Relaxed surfaces of Ni3Pt2Ga10 (I4/mmm)

Miller indices refer to the conventional cell with roughly a = 4.0 Å, c = 29.0 Å. A slab's termination, or an adsorbate's site, needn't be the most stable one. Unless it was free, the lattice is the bulk crystal's, which may come from another functional.

A (103) slab (20 Ga, 6 Ni and 4 Pt atoms), relaxed in RPBE:
30
Lattice="4.1542 0 0 -2.0771 16.0151 0 0 0 21.2962" pbc="T T F"
Ga 2.074 13.335 7.297
Ga -0.002 7.487 7.39
Ga 2.075 3.633 7.84
Ni 2.075 8.789 7.79
Ga -0.002 10.17 7.849
Pt -0.002 5.045 8.355
Ga 2.077 15.853 8.545
Ni 2.075 11.233 8.678
Ga 2.076 6.514 8.957
Pt 2.077 1.315 9.092
Ga -0.001 12.472 9.32
Ga 0 2.764 9.667
Ni 2.077 13.631 9.893
Ga 2.075 9.141 10.116
Ga 0.001 15.014 10.379
Ga -0.001 5.702 10.917
Ga 2.079 11.575 11.18
Ni 2.077 7.084 11.403
Ga 2.077 1.936 11.629
Ga 0.001 8.244 11.976
Pt 0 3.386 12.204
Ga 2.078 14.201 12.339
Ni 2.079 9.482 12.618
Ga 2.077 4.863 12.751
Pt 0.002 15.67 12.941
Ga 0.002 10.545 13.447
Ga 0.002 1.067 13.456
Ni 2.079 11.926 13.506
Ga 0.002 13.229 13.906
Ga 2.08 7.381 13.999

A (103) slab with C added as an adsorbate (1 C, 40 Ga, 12 Ni and 8 Pt atoms), relaxed in RPBE with the first 30 atoms held:
61
Lattice="8.3084 0 0 -2.0771 16.0151 0 0 0 21.2962" pbc="T T F"
Ga 2.074 13.335 6.047
Ga 6.229 13.335 6.047
Ga -0.002 7.487 6.14
Ga 4.152 7.487 6.14
Ni 2.075 8.789 6.54
Ni 6.229 8.789 6.54
Ga 2.075 3.633 6.59
Ga 6.229 3.633 6.59
Ga -0.002 10.17 6.599
Ga 4.152 10.17 6.599
Pt -0.002 5.045 7.105
Pt 4.153 5.045 7.105
Ga 2.077 15.853 7.295
Ga 6.231 15.853 7.295
Ni 2.075 11.233 7.428
Ni 6.23 11.233 7.428
Ga 2.076 6.514 7.707
Ga 6.23 6.514 7.707
Pt 2.077 1.315 7.842
Pt 6.232 1.315 7.842
Ga -0.001 12.472 8.07
Ga 4.153 12.472 8.07
Ga 0 2.764 8.417
Ga 4.155 2.764 8.417
Ni 2.077 13.631 8.643
Ni 6.231 13.631 8.643
Ga 2.075 9.141 8.866
Ga 6.229 9.141 8.866
Ga 0.001 15.014 9.129
Ga 4.155 15.014 9.129
Ga 0.003 5.673 9.678
Ga 4.152 5.686 9.658
Ga 2.005 11.586 9.945
Ga 6.297 11.588 9.948
Ni 2.118 7.078 10.163
Ni 6.185 7.08 10.165
Ga 2.081 1.918 10.391
Ga 6.226 1.927 10.384
Ga -0.005 8.245 10.616
Pt 4.15 3.382 10.946
Ga 4.147 8.187 10.91
Pt 0.002 3.371 10.968
Ga 2.073 14.196 11.1
Ga 6.231 14.195 11.096
Ni 2.111 9.524 11.277
Ni 6.179 9.521 11.276
Ga 2.082 4.839 11.545
Ga 6.222 4.841 11.516
Pt -0.009 15.648 11.704
Pt 4.151 15.662 11.697
Ga -0.008 1.052 12.229
Ga 4.147 1.054 12.206
Ga 4.148 10.585 12.173
Ni 2.06 11.93 12.277
Ni 6.246 11.919 12.281
Ga 0.001 10.45 12.541
Ga 1.716 7.305 12.694
Ga 6.586 7.307 12.699
Ga -0.005 13.196 12.694
Ga 4.156 13.23 12.674
C -0.001 8.412 12.795

A (103) slab with C added as an adsorbate (1 C, 40 Ga, 12 Ni and 8 Pt atoms), relaxed in RPBE with the first 30 atoms held:
61
Lattice="8.3084 0 0 -2.0771 16.0151 0 0 0 21.2962" pbc="T T F"
Ga 2.074 13.335 6.047
Ga 6.229 13.335 6.047
Ga -0.002 7.487 6.14
Ga 4.152 7.487 6.14
Ni 2.075 8.789 6.54
Ni 6.229 8.789 6.54
Ga 2.075 3.633 6.59
Ga 6.229 3.633 6.59
Ga -0.002 10.17 6.599
Ga 4.152 10.17 6.599
Pt -0.002 5.045 7.105
Pt 4.153 5.045 7.105
Ga 2.077 15.853 7.295
Ga 6.231 15.853 7.295
Ni 2.075 11.233 7.428
Ni 6.23 11.233 7.428
Ga 2.076 6.514 7.707
Ga 6.23 6.514 7.707
Pt 2.077 1.315 7.842
Pt 6.232 1.315 7.842
Ga -0.001 12.472 8.07
Ga 4.153 12.472 8.07
Ga 0 2.764 8.417
Ga 4.155 2.764 8.417
Ni 2.077 13.631 8.643
Ni 6.231 13.631 8.643
Ga 2.075 9.141 8.866
Ga 6.229 9.141 8.866
Ga 0.001 15.014 9.129
Ga 4.155 15.014 9.129
Ga 0.04 5.667 9.676
Ga 4.166 5.688 9.658
Ga 6.254 11.601 9.937
Ga 1.972 11.556 9.962
Ni 2.139 7.071 10.121
Ni 6.193 7.084 10.209
Ga 2.087 1.906 10.388
Ga 6.231 1.926 10.383
Ga -0.002 8.25 10.536
Pt 4.161 3.381 10.945
Ga 4.124 8.2 10.907
Pt 0.009 3.36 10.966
Ga 2.066 14.202 11.085
Ga 6.221 14.203 11.095
Ni 6.122 9.549 11.258
Ni 2.015 9.484 11.39
Ga 6.247 4.878 11.459
Ga 2.095 4.794 11.556
Pt -0.011 15.655 11.705
Pt 4.141 15.665 11.699
Ga -0.015 1.048 12.239
Ga 4.146 1.061 12.207
Ga 4.101 10.598 12.165
Ni 6.215 11.931 12.272
Ni 2.043 11.975 12.281
Ga -0.072 10.525 12.509
C 0.356 8.539 12.631
Ga 1.821 7.164 12.686
Ga -0.029 13.233 12.705
Ga 4.146 13.245 12.689
Ga 6.778 7.519 12.776

A (103) slab with C added as an adsorbate (1 C, 40 Ga, 12 Ni and 8 Pt atoms), relaxed in RPBE with the first 30 atoms held:
61
Lattice="8.3084 0 0 -2.0771 16.0151 0 0 0 21.2962" pbc="T T F"
Ga 2.074 13.335 6.047
Ga 6.229 13.335 6.047
Ga -0.002 7.487 6.14
Ga 4.152 7.487 6.14
Ni 2.075 8.789 6.54
Ni 6.229 8.789 6.54
Ga 2.075 3.633 6.59
Ga 6.229 3.633 6.59
Ga -0.002 10.17 6.599
Ga 4.152 10.17 6.599
Pt -0.002 5.045 7.105
Pt 4.153 5.045 7.105
Ga 2.077 15.853 7.295
Ga 6.231 15.853 7.295
Ni 2.075 11.233 7.428
Ni 6.23 11.233 7.428
Ga 2.076 6.514 7.707
Ga 6.23 6.514 7.707
Pt 2.077 1.315 7.842
Pt 6.232 1.315 7.842
Ga -0.001 12.472 8.07
Ga 4.153 12.472 8.07
Ga 0 2.764 8.417
Ga 4.155 2.764 8.417
Ni 2.077 13.631 8.643
Ni 6.231 13.631 8.643
Ga 2.075 9.141 8.866
Ga 6.229 9.141 8.866
Ga 0.001 15.014 9.129
Ga 4.155 15.014 9.129
Ga -0.015 5.726 9.625
Ga 4.109 5.702 9.67
Ga 2.141 11.593 9.925
Ga 6.26 11.563 9.931
Ni 2.092 7.145 10.23
Ni 6.257 7.081 10.188
Ga 2.043 1.922 10.368
Ga 6.161 1.979 10.385
Ga 4.212 8.327 10.547
Pt -0.048 3.373 10.922
Pt 4.05 3.434 10.955
Ga 2.081 14.217 11.088
Ga 6.238 14.204 11.092
Ni 2.182 9.57 11.302
Ni 6.356 9.458 11.374
Ga 6.199 4.861 11.517
Ga -0.039 7.873 11.544
Ga 1.941 4.838 11.682
Pt -0.008 15.683 11.702
Pt 4.143 15.688 11.686
C 1.537 6.768 12.147
Ga 0.086 10.576 12.09
Ga -0.024 1.076 12.195
Ga 4.143 1.094 12.199
Ga 4.244 10.541 12.218
Ni 6.291 11.925 12.251
Ni 2.134 11.964 12.258
Ga 4.2 13.245 12.646
Ga 0.027 13.238 12.653
Ga 5.731 7.29 12.791
Ga 3.048 7.728 12.989

A (103) slab with CH3 added as an adsorbate (1 C, 40 Ga, 3 H, 12 Ni and 8 Pt atoms), relaxed in RPBE with the first 30 atoms held:
64
Lattice="8.3084 0 0 -2.0771 16.0151 0 0 0 21.2962" pbc="T T F"
Ga 2.074 13.335 6.047
Ga 6.229 13.335 6.047
Ga -0.002 7.487 6.14
Ga 4.152 7.487 6.14
Ni 2.075 8.789 6.54
Ni 6.229 8.789 6.54
Ga 2.075 3.633 6.59
Ga 6.229 3.633 6.59
Ga -0.002 10.17 6.599
Ga 4.152 10.17 6.599
Pt -0.002 5.045 7.105
Pt 4.153 5.045 7.105
Ga 2.077 15.853 7.295
Ga 6.231 15.853 7.295
Ni 2.075 11.233 7.428
Ni 6.23 11.233 7.428
Ga 2.076 6.514 7.707
Ga 6.23 6.514 7.707
Pt 2.077 1.315 7.842
Pt 6.232 1.315 7.842
Ga -0.001 12.472 8.07
Ga 4.153 12.472 8.07
Ga 0 2.764 8.417
Ga 4.155 2.764 8.417
Ni 2.077 13.631 8.643
Ni 6.231 13.631 8.643
Ga 2.075 9.141 8.866
Ga 6.229 9.141 8.866
Ga 0.001 15.014 9.129
Ga 4.155 15.014 9.129
Ga 0.01 5.707 9.664
Ga 4.145 5.709 9.665
Ga 2.075 11.576 9.938
Ga 6.231 11.592 9.933
Ni 2.075 7.097 10.146
Ni 6.23 7.071 10.32
Ga 2.079 1.918 10.38
Ga 6.23 1.921 10.381
Ga 0.006 8.276 10.725
Ga 4.145 8.28 10.717
Pt 0.005 3.371 10.941
Pt 4.149 3.372 10.938
Ga 2.077 14.2 11.096
Ga 6.231 14.202 11.09
Ni 6.23 9.535 11.339
Ga 6.23 4.836 11.413
Ni 2.074 9.496 11.395
Ga 2.075 4.858 11.485
Pt -0.003 15.664 11.711
Pt 4.151 15.67 11.707
Ga -0.004 1.065 12.204
Ga 4.148 1.066 12.214
Ga -0.004 10.567 12.218
Ga 4.155 10.567 12.216
Ni 2.077 11.937 12.267
Ni 6.231 11.944 12.272
Ga 2.098 7.37 12.712
Ga 6.216 7.509 12.681
Ga 0.001 13.242 12.686
Ga 4.154 13.243 12.68
C 6.23 7.13 14.642
H 5.383 6.479 14.899
H 7.165 6.617 14.906
H 6.157 8.071 15.203

A (103) slab with CH3 added as an adsorbate (1 C, 40 Ga, 3 H, 12 Ni and 8 Pt atoms), relaxed in RPBE with the first 30 atoms held:
64
Lattice="8.3084 0 0 -2.0771 16.0151 0 0 0 21.2962" pbc="T T F"
Ga 2.074 13.335 6.047
Ga 6.229 13.335 6.047
Ga -0.002 7.487 6.14
Ga 4.152 7.487 6.14
Ni 2.075 8.789 6.54
Ni 6.229 8.789 6.54
Ga 2.075 3.633 6.59
Ga 6.229 3.633 6.59
Ga -0.002 10.17 6.599
Ga 4.152 10.17 6.599
Pt -0.002 5.045 7.105
Pt 4.153 5.045 7.105
Ga 2.077 15.853 7.295
Ga 6.231 15.853 7.295
Ni 2.075 11.233 7.428
Ni 6.23 11.233 7.428
Ga 2.076 6.514 7.707
Ga 6.23 6.514 7.707
Pt 2.077 1.315 7.842
Pt 6.232 1.315 7.842
Ga -0.001 12.472 8.07
Ga 4.153 12.472 8.07
Ga 0 2.764 8.417
Ga 4.155 2.764 8.417
Ni 2.077 13.631 8.643
Ni 6.231 13.631 8.643
Ga 2.075 9.141 8.866
Ga 6.229 9.141 8.866
Ga 0.001 15.014 9.129
Ga 4.155 15.014 9.129
Ga 0.01 5.757 9.616
Ga 4.122 5.774 9.576
Ga 2.088 11.589 9.934
Ga 6.232 11.617 9.929
Ni 6.213 7.093 10.219
Ni 2.036 7.12 10.305
Ga 2.128 1.942 10.369
Ga 6.19 1.955 10.381
Pt 0.024 3.333 10.906
Ga -0.059 8.216 10.925
Pt 4.149 3.473 11.001
Ga 4.212 8.199 11.025
Ga 2.08 14.217 11.079
Ga 6.239 14.238 11.089
Ga 6.385 4.86 11.342
Ni 2.083 9.515 11.335
Ni 6.244 9.586 11.256
Ga 1.977 4.855 11.425
Pt 0.022 15.698 11.691
Pt 4.14 15.691 11.69
Ga -0.001 1.059 12.179
Ga 4.161 1.106 12.223
Ga 0.002 10.619 12.161
Ga 4.163 10.625 12.166
Ni 2.082 11.965 12.259
Ni 6.238 11.985 12.263
Ga 4.318 5.756 12.628
Ga 0.007 13.279 12.68
Ga 4.162 13.282 12.683
Ga 2.148 7.418 12.768
C 1.507 7.381 14.67
H 0.456 7.695 14.709
H 1.604 6.371 15.084
H 2.112 8.08 15.261

A (103) slab with CH3 added as an adsorbate (1 C, 40 Ga, 3 H, 12 Ni and 8 Pt atoms), relaxed in RPBE with the first 30 atoms held:
64
Lattice="8.3084 0 0 -2.0771 16.0151 0 0 0 21.2962" pbc="T T F"
Ga 2.074 13.335 6.047
Ga 6.229 13.335 6.047
Ga -0.002 7.487 6.14
Ga 4.152 7.487 6.14
Ni 2.075 8.789 6.54
Ni 6.229 8.789 6.54
Ga 2.075 3.633 6.59
Ga 6.229 3.633 6.59
Ga -0.002 10.17 6.599
Ga 4.152 10.17 6.599
Pt -0.002 5.045 7.105
Pt 4.153 5.045 7.105
Ga 2.077 15.853 7.295
Ga 6.231 15.853 7.295
Ni 2.075 11.233 7.428
Ni 6.23 11.233 7.428
Ga 2.076 6.514 7.707
Ga 6.23 6.514 7.707
Pt 2.077 1.315 7.842
Pt 6.232 1.315 7.842
Ga -0.001 12.472 8.07
Ga 4.153 12.472 8.07
Ga 0 2.764 8.417
Ga 4.155 2.764 8.417
Ni 2.077 13.631 8.643
Ni 6.231 13.631 8.643
Ga 2.075 9.141 8.866
Ga 6.229 9.141 8.866
Ga 0.001 15.014 9.129
Ga 4.155 15.014 9.129
Ga -0.018 5.711 9.656
Ga 4.164 5.718 9.66
Ga 2.1 11.592 9.933
Ga 6.209 11.576 9.938
Ni 6.212 7.1 10.172
Ni 2.081 7.077 10.348
Ga 2.085 1.919 10.381
Ga 6.236 1.916 10.38
Ga 0.02 8.38 10.513
Pt 0.001 3.374 10.935
Pt 4.164 3.377 10.938
Ga 4.174 8.188 10.93
Ga 2.087 14.203 11.092
Ga 6.233 14.198 11.092
Ni 2.104 9.538 11.329
Ga 2.078 4.847 11.399
Ni 6.239 9.488 11.359
Ga 6.221 4.845 11.494
Pt 0.002 15.669 11.704
Pt 4.159 15.669 11.712
Ga 0.004 1.066 12.215
Ga 4.155 1.068 12.204
Ga 0.008 10.545 12.218
Ga 4.171 10.572 12.2
Ni 2.086 11.94 12.271
Ni 6.245 11.929 12.268
Ga 7.019 7.214 12.596
Ga 1.594 7.503 12.743
Ga 0.008 13.237 12.663
Ga 4.167 13.245 12.688
C 2.192 7.251 14.644
H 3.289 7.203 14.678
H 1.773 6.319 15.045
H 1.846 8.098 15.251

A (103) slab (40 Ga, 12 Ni and 8 Pt atoms), relaxed in RPBE with the first 30 atoms held:
60
Lattice="8.3084 0 0 -2.0771 16.0151 0 0 0 21.2962" pbc="T T F"
Ga 2.074 13.335 6.047
Ga 6.229 13.335 6.047
Ga -0.002 7.487 6.14
Ga 4.152 7.487 6.14
Ni 2.075 8.789 6.54
Ni 6.229 8.789 6.54
Ga 2.075 3.633 6.59
Ga 6.229 3.633 6.59
Ga -0.002 10.17 6.599
Ga 4.152 10.17 6.599
Pt -0.002 5.045 7.105
Pt 4.153 5.045 7.105
Ga 2.077 15.853 7.295
Ga 6.231 15.853 7.295
Ni 2.075 11.233 7.428
Ni 6.23 11.233 7.428
Ga 2.076 6.514 7.707
Ga 6.23 6.514 7.707
Pt 2.077 1.315 7.842
Pt 6.232 1.315 7.842
Ga -0.001 12.472 8.07
Ga 4.153 12.472 8.07
Ga 0 2.764 8.417
Ga 4.155 2.764 8.417
Ni 2.077 13.631 8.643
Ni 6.231 13.631 8.643
Ga 2.075 9.141 8.866
Ga 6.229 9.141 8.866
Ga 0.001 15.014 9.129
Ga 4.155 15.014 9.129
Ga -0.004 5.692 9.682
Ga 4.155 5.689 9.664
Ga 2.086 11.566 9.939
Ga 6.215 11.567 9.941
Ni 2.089 7.075 10.19
Ni 6.213 7.076 10.191
Ga 2.079 1.916 10.383
Ga 6.227 1.913 10.385
Ga -0.002 8.371 10.43
Pt 0 3.364 10.947
Ga 4.15 8.174 10.901
Pt 4.153 3.371 10.957
Ga 2.08 14.179 11.098
Ga 6.228 14.181 11.096
Ni 2.077 9.473 11.379
Ni 6.222 9.473 11.375
Ga 2.083 4.863 11.48
Ga 6.222 4.857 11.491
Pt -0.001 15.649 11.702
Pt 4.149 15.65 11.713
Ga -0.004 1.042 12.216
Ga 4.148 1.054 12.212
Ga -0.004 10.501 12.24
Ga 4.15 10.535 12.22
Ni 2.073 11.907 12.273
Ni 6.232 11.904 12.275
Ga 1.439 7.366 12.68
Ga 6.861 7.356 12.674
Ga -0.002 13.209 12.656
Ga 4.156 13.218 12.677
